Relaxed surfaces of Fe5Si3 (Cmmm)

Miller indices refer to the conventional cell with roughly a = 7.8 Å, b = 5.5 Å, c = 3.9 Å. A slab's termination, or an adsorbate's site, needn't be the most stable one. Unless it was free, the lattice is the bulk crystal's, which may come from another functional.

A (100) slab (20 Fe and 12 Si atoms, net moment 1 μB), relaxed in r2SCAN with the first 16 atoms held:
32
Lattice="3.8719 0 0 0 5.5254 0 0 0 27.8391" pbc="T T F"
Si 0 0 10.969
Fe 1.936 1.335 10.969
Fe 0 2.763 10.969
Fe 1.936 4.19 10.969
Fe 0 1.381 12.918
Si 1.936 2.763 12.865
Fe 0 4.144 12.918
Si 1.936 0 12.972
Fe 0 0 14.867
Fe 1.936 1.428 14.867
Si 0 2.763 14.867
Fe 1.936 4.098 14.867
Si 1.936 0 16.763
Fe 0 1.381 16.817
Fe 0 4.144 16.817
Si 1.936 2.763 16.87
Si 0 2.763 6.942
Fe 0 0 6.994
Fe 1.936 1.465 7.081
Fe 1.936 4.061 7.081
Si 1.936 0 8.966
Fe 0 1.376 9.007
Fe 0 4.15 9.007
Si 1.936 2.763 9.119
Fe 1.936 1.334 18.745
Fe 1.936 4.191 18.745
Si 0 0 18.774
Fe 0 2.763 18.835
Si 1.936 0 20.726
Si 1.936 2.763 20.662
Fe 0 1.366 20.783
Fe 0 4.16 20.783

A (001) slab (30 Fe and 18 Si atoms, net moment 6.5 μB), relaxed in r2SCAN with the first 16 atoms held:
48
Lattice="5.5254 0 0 0 7.7975 0 0 0 23.8197" pbc="T T F"
Fe 0 0 10.942
Si 2.763 0 10.942
Fe 1.381 1.949 10.942
Fe 4.144 1.949 10.942
Si 0 3.899 10.942
Fe 2.763 3.899 10.942
Fe 1.381 5.848 10.942
Fe 4.144 5.848 10.942
Fe 1.428 0 12.878
Fe 4.098 0 12.878
Si 0 1.896 12.878
Si 2.763 2.003 12.878
Fe 1.335 3.899 12.878
Fe 4.19 3.899 12.878
Si 2.763 5.795 12.878
Si 0 5.902 12.878
Si 2.763 0 6.922
Si 0 3.899 6.858
Fe 0 0 7.031
Fe 2.763 3.899 7.025
Fe 1.354 1.956 7.069
Fe 4.172 1.956 7.069
Fe 1.354 5.841 7.069
Fe 4.172 5.841 7.069
Fe 1.416 0 8.959
Fe 4.109 0 8.959
Si 0 1.905 9.05
Si 2.763 1.997 9.009
Fe 1.33 3.899 8.972
Fe 4.196 3.899 8.972
Si 2.763 5.8 9.009
Si 0 5.892 9.05
Si 2.763 0 14.816
Fe 1.382 1.952 14.803
Fe 4.144 1.952 14.803
Si 0 3.899 14.786
Fe 1.382 5.846 14.803
Fe 4.144 5.846 14.803
Fe 0 0 14.898
Fe 2.763 3.899 14.854
Si 0 1.932 16.751
Si 2.763 2.017 16.777
Fe 1.336 3.899 16.788
Fe 4.19 3.899 16.788
Si 2.763 5.781 16.777
Si 0 5.865 16.751
Fe 1.426 0 16.891
Fe 4.099 0 16.891

A (221) slab (60 Fe and 36 Si atoms), relaxed in r2SCAN:
96
Lattice="9.513 0 0 -3.2093 9.0017 0 0 0 23.9456" pbc="T T F"
Si 4.702 3.042 6.855
Si 3.098 7.543 6.855
Fe 5.78 0.897 7.013
Fe 0.856 1.195 7.031
Si 8.091 1.293 6.971
Fe 7.048 3.43 6.966
Si -0.015 3.458 7.039
Fe 4.175 5.398 7.013
Fe -0.749 5.696 7.031
Si 6.487 5.794 6.971
Fe 5.443 7.931 6.966
Si -1.619 7.959 7.039
Fe 3.219 1.11 7.068
Fe 2.38 3.328 7.089
Fe 1.614 5.611 7.068
Fe 0.776 7.829 7.089
Fe 7.038 0.069 8.892
Fe 5.434 4.57 8.892
Fe 3.968 2.207 9.043
Fe 7.884 4.48 8.96
Fe 2.364 6.708 9.043
Fe 6.279 8.981 8.96
Si 1.563 2.199 9.099
Fe -0.797 2.257 9.065
Si 6.336 2.351 9.07
Si 3.099 4.45 9.071
Fe 0.776 4.488 9.079
Si -0.041 6.7 9.099
Fe -2.402 6.757 9.065
Si 4.731 6.852 9.07
Fe -0.829 8.988 9.079
Si 1.494 8.951 9.071
Fe 0.793 1.109 11.015
Fe 5.564 1.123 10.975
Si 7.941 1.089 10.96
Si 3.167 1.159 11.031
Si -0.007 3.375 11.018
Fe 2.345 3.388 10.998
Fe 4.773 3.39 10.968
Fe 7.159 3.376 11.017
Fe -0.811 5.609 11.015
Fe 3.959 5.624 10.975
Si 6.337 5.59 10.96
Si 1.562 5.66 11.031
Si -1.612 7.875 11.018
Fe 0.741 7.888 10.998
Fe 3.168 7.891 10.968
Fe 5.554 7.877 11.017
Fe 7.173 0.021 12.93
Fe 4.016 2.243 12.947
Fe -0.798 2.255 12.929
Si 6.368 2.256 12.928
Si 3.194 4.472 12.915
Fe 5.568 4.522 12.93
Fe 2.411 6.744 12.947
Fe -2.402 6.755 12.929
Si 4.763 6.757 12.928
Si 1.59 8.973 12.915
Si 0.025 0.041 12.986
Fe 2.402 0.006 12.971
Fe 1.588 2.24 12.977
Si -1.58 4.541 12.986
Fe 0.797 4.507 12.971
Fe -0.017 6.741 12.977
Si 4.798 3.432 14.847
Si 3.193 7.932 14.847
Fe 5.585 1.143 14.867
Si 3.262 1.181 14.875
Si 0.025 3.28 14.875
Fe 2.393 3.424 14.903
Fe 7.158 3.374 14.88
Fe 3.98 5.644 14.867
Si 1.658 5.682 14.875
Si -1.579 7.78 14.875
Fe 0.788 7.925 14.903
Fe 5.554 7.875 14.88
Fe 7.99 1.15 14.985
Fe 6.385 5.651 14.985
Fe 0.928 1.061 15.054
Fe -0.677 5.561 15.054
Fe 4.747 0.019 16.878
Fe 2.186 0.233 16.933
Si 6.376 2.173 16.907
Fe 3.981 2.302 16.857
Fe 5.505 4.436 16.915
Fe 3.142 4.52 16.878
Fe 0.581 4.734 16.933
Si 4.771 6.674 16.907
Fe 2.376 6.803 16.857
Fe 3.901 8.937 16.915
Fe -0.687 2.2 16.98
Si 7.783 4.338 16.974
Fe -2.292 6.701 16.98
Si 6.178 8.838 16.974
Si 1.659 2.588 17.09
Si 0.054 7.089 17.09

A (110) slab (30 Fe and 18 Si atoms), relaxed in r2SCAN with the first 16 atoms held:
48
Lattice="3.8719 0 0 0 9.5567 0 0 0 26.5756" pbc="T T F"
Fe 1.936 0.785 11.578
Si 1.936 3.158 11.647
Fe 1.936 5.564 11.578
Si 1.936 7.936 11.647
Fe 0 1.611 12.743
Fe 0 4 12.743
Fe 0 6.389 12.743
Fe 0 8.778 12.743
Si 1.936 0.064 13.839
Si 1.936 4.842 13.839
Fe 1.936 2.436 13.908
Fe 1.936 7.215 13.908
Fe 0 0.819 14.997
Si 0 3.208 14.997
Fe 0 5.597 14.997
Si 0 7.987 14.997
Fe 1.936 2.092 6.994
Fe 1.936 6.87 6.994
Si 1.936 4.473 7.097
Si 1.936 9.252 7.097
Fe 0 0.802 8.128
Fe 0 3.137 8.086
Fe 0 5.58 8.128
Fe 0 7.916 8.086
Si 1.936 1.651 9.379
Fe 1.936 4.02 9.39
Si 1.936 6.429 9.379
Fe 1.936 8.799 9.39
Si 0 0.018 10.487
Fe 0 2.419 10.47
Si 0 4.797 10.487
Fe 0 7.197 10.47
Fe 1.936 3.97 16.085
Fe 1.936 8.748 16.085
Si 1.936 1.558 16.167
Si 1.936 6.336 16.167
Fe 0 2.424 17.249
Fe 0 7.203 17.249
Fe 0 0.052 17.284
Fe 0 4.83 17.284
Si 1.936 3.269 18.387
Si 1.936 8.047 18.387
Fe 1.936 0.858 18.514
Fe 1.936 5.636 18.514
Fe 0 4.17 19.528
Fe 0 8.949 19.528
Si 0 1.804 19.56
Si 0 6.582 19.56
